Relaxed structures from a DFT study of HF adsorbed on fluorinated anatase TiO2(001), with 4.7 terminal F per nm²

They can include metastable forms and reference structures, such as a clean host or a free molecule. Learned potentials proposed many of the starting structures, and made any amorphous part.

A slab (F13HO66Ti36), relaxed in r2SCAN+rVV10 with the first 57 atoms held:
116
Lattice="11.3252 0 0 0 11.3252 0 0 0 27" pbc="T T F"
F 3.768 4.335 5.008
F 7.544 4.325 5
F 11.319 4.337 5.009
F 3.769 6.906 5.009
F 7.546 6.896 5.016
F 11.319 6.907 5.008
O 3.77 1.609 5.82
O 7.545 1.607 5.821
O 11.318 1.609 5.819
O 3.769 9.633 5.819
O 7.543 9.63 5.817
O 11.322 9.633 5.818
Ti 3.769 3.296 6.407
Ti 7.545 3.295 6.405
Ti 11.319 3.296 6.407
Ti 3.769 7.946 6.407
Ti 7.545 7.944 6.408
Ti 11.32 7.946 6.406
Ti 3.769 11.283 6.59
Ti 7.544 11.28 6.59
Ti 11.319 11.283 6.589
O 1.882 3.5 6.858
O 5.658 3.503 6.857
O 9.432 3.503 6.857
O 1.882 7.74 6.858
O 5.657 7.74 6.858
O 9.433 7.743 6.859
O 1.882 11.284 6.949
O 5.657 11.283 6.949
O 9.432 11.28 6.949
O 3.77 3.715 8.383
O 7.545 3.715 8.383
O 11.32 3.714 8.383
O 3.77 7.529 8.384
O 7.545 7.529 8.384
O 11.32 7.528 8.384
O 3.769 11.283 8.504
O 7.545 11.282 8.504
O 11.319 11.285 8.504
Ti 1.884 3.74 8.813
Ti 5.659 3.74 8.813
Ti 9.433 3.74 8.813
Ti 1.882 7.504 8.814
Ti 5.657 7.505 8.814
Ti 9.433 7.505 8.814
Ti 1.882 11.285 8.899
Ti 5.657 11.286 8.899
Ti 9.432 11.286 8.899
O 1.883 5.622 9.229
O 5.657 5.622 9.229
O 9.433 5.622 9.229
O 1.882 1.847 9.27
O 5.657 1.847 9.27
O 9.431 1.847 9.27
O 1.881 9.396 9.271
O 5.657 9.396 9.271
O 9.433 9.396 9.272
O 1.904 3.739 10.801
O 5.679 3.74 10.802
O 9.397 3.738 10.807
O 1.9 7.507 10.837
O 9.45 7.515 10.842
O 5.625 7.513 10.852
O 1.916 11.282 10.86
O 5.638 11.285 10.856
O 9.426 11.283 10.851
Ti 1.891 1.875 11.195
Ti 5.664 1.871 11.197
Ti 9.433 1.871 11.196
Ti 1.86 9.367 11.224
Ti 1.832 5.614 11.271
Ti 5.667 5.622 11.268
Ti 9.468 5.629 11.274
Ti 5.662 9.376 11.279
Ti 9.477 9.375 11.279
O -0.001 1.875 11.561
O 3.781 1.9 11.586
O 7.543 1.854 11.595
O 11.318 5.552 11.593
O 3.773 5.571 11.685
O 7.544 5.613 11.69
O 7.535 9.429 11.707
O 0.041 9.477 11.7
O 3.731 9.46 11.79
O 9.436 1.809 13.148
O 1.895 1.867 13.135
O 5.658 1.858 13.159
O 5.663 5.396 13.212
O 1.871 5.503 13.218
O 9.438 5.482 13.226
O 9.408 9.523 13.254
O 5.675 9.564 13.269
Ti 0.002 1.861 13.46
Ti 3.772 1.891 13.491
Ti 7.553 1.855 13.502
O 1.909 9.176 13.461
Ti 3.765 5.228 13.621
F 0.001 7.478 13.551
Ti 7.559 5.214 13.656
H 1.849 8.231 13.701
Ti 7.553 9.82 13.706
Ti 11.311 5.418 13.787
Ti 11.205 9.615 13.841
Ti 3.877 9.817 13.761
O 0.073 0.06 14.019
O 11.319 3.59 14.025
O 3.726 0.19 14.209
O 7.576 3.518 14.241
O 7.542 0.186 14.258
O 3.75 3.544 14.253
F 3.764 6.431 14.898
F 7.512 6.27 15.043
F 7.538 8.846 15.152
F 3.897 8.951 15.28
F 0.017 5.799 15.496
F 11.132 9.177 15.536
